Relaxed structures: SrFeRhAs2

Films of SrFeRhAs2 with (100) faces were cut to different thicknesses. Each has the bulk's composition, and bare surfaces. The in-plane lattice was held at the bulk's, and all atoms relaxed.

The (100) surface of SrFeRhAs2 (I-4m2), 4.0 Å film, spin-polarized, relaxed in r2SCAN:
10
Lattice="12.0037 0 0 0 3.9922 0 0 0 14.986" pbc="T T F"
As 2.27 1.996 5.572
As 9.701 1.996 6.275
Fe 3.256 0 6.404
Sr 0.087 0 7.016
Rh 8.693 0 7.035
Rh 2.691 1.996 7.951
Sr 6.089 1.996 7.97
Fe 9.258 1.996 8.582
As 3.699 0 8.71
As 8.272 0 9.414

The (100) surface of SrFeRhAs2 (I-4m2), 4.0 Å film, spin-polarized, relaxed in PBEsol:
10
Lattice="11.7159 0 0 0 3.9719 0 0 0 14.986" pbc="T T F"
As 2.292 1.986 5.81
As 9.506 1.986 6.032
Fe 3.138 0 6.697
Rh 8.475 0 6.808
Sr 0.021 0 7.175
Sr 5.879 1.986 7.811
Rh 2.617 1.986 8.178
Fe 8.996 1.986 8.289
As 3.648 0 8.954
As 8.15 0 9.176

The (100) surface of SrFeRhAs2 (I-4m2), 6.0 Å film, spin-polarized, relaxed in r2SCAN:
15
Lattice="12.0037 0 0 0 3.9922 0 0 0 16.9719" pbc="T T F"
Sr 6.133 1.996 6.342
As 1.909 1.996 6.36
As 10.102 1.996 6.431
Rh 8.846 0 6.614
Fe 3.019 0 6.73
As 4.584 0 8.486
As 7.418 0 8.486
Sr 11.986 0 8.486
Rh 3.188 1.996 8.486
Fe 8.836 1.996 8.486
Fe 3.019 0 10.242
Rh 8.846 0 10.358
As 10.102 1.996 10.541
As 1.909 1.996 10.612
Sr 6.133 1.996 10.63

The (100) surface of SrFeRhAs2 (I-4m2), 6.0 Å film, spin-polarized, relaxed in PBEsol:
15
Lattice="11.7159 0 0 0 3.9719 0 0 0 16.9719" pbc="T T F"
As 1.921 1.986 6.273
Sr 5.878 1.986 6.393
As 9.946 1.986 6.524
Rh 8.683 0 6.613
Fe 2.926 0 6.711
As 4.371 0 8.486
As 7.312 0 8.486
Sr 11.702 0 8.486
Rh 2.999 1.986 8.486
Fe 8.638 1.986 8.486
Fe 2.926 0 10.261
Rh 8.683 0 10.359
As 9.946 1.986 10.448
Sr 5.878 1.986 10.579
As 1.921 1.986 10.699

The (100) surface of SrFeRhAs2 (I-4m2), 7.9 Å film, spin-polarized, relaxed in r2SCAN:
20
Lattice="12.0037 0 0 0 3.9922 0 0 0 18.9579" pbc="T T F"
As 2.282 1.996 5.618
Fe 3.266 0 6.251
Sr 6.344 1.996 6.671
As 9.754 1.996 6.817
Sr 0.178 0 7.309
Rh 8.64 0 7.326
Rh 3.102 1.996 7.957
As 4.439 0 8.3
Fe 8.694 1.996 9.066
As 7.319 0 9.326
As 1.317 1.996 9.632
Fe 2.692 0 9.892
As 10.441 1.996 10.657
Rh 9.103 0 11
Rh 2.638 1.996 11.632
Sr 6.18 1.996 11.649
As 3.752 0 12.141
Sr 0.342 0 12.287
Fe 9.267 1.996 12.707
As 8.284 0 13.34

The (100) surface of SrFeRhAs2 (I-4m2), 7.9 Å film, spin-polarized, relaxed in PBEsol (doubtful):
20
Lattice="11.7159 0 0 0 3.9719 0 0 0 18.9579" pbc="T T F"
As 2.41 1.986 5.639
Fe 3.296 0 6.341
Sr 6.106 1.986 6.596
As 9.53 1.986 6.915
Sr 0.206 0 7.305
Rh 8.371 0 7.294
Rh 2.996 1.986 8.007
As 4.286 0 8.457
Fe 8.401 1.986 9.052
As 7.12 0 9.292
As 1.262 1.986 9.666
Fe 2.543 0 9.906
As 10.144 1.986 10.501
Rh 8.854 0 10.951
Rh 2.513 1.986 11.664
Sr 6.064 1.986 11.653
As 3.672 0 12.043
Sr 0.248 0 12.361
Fe 9.154 1.986 12.617
As 8.268 0 13.319
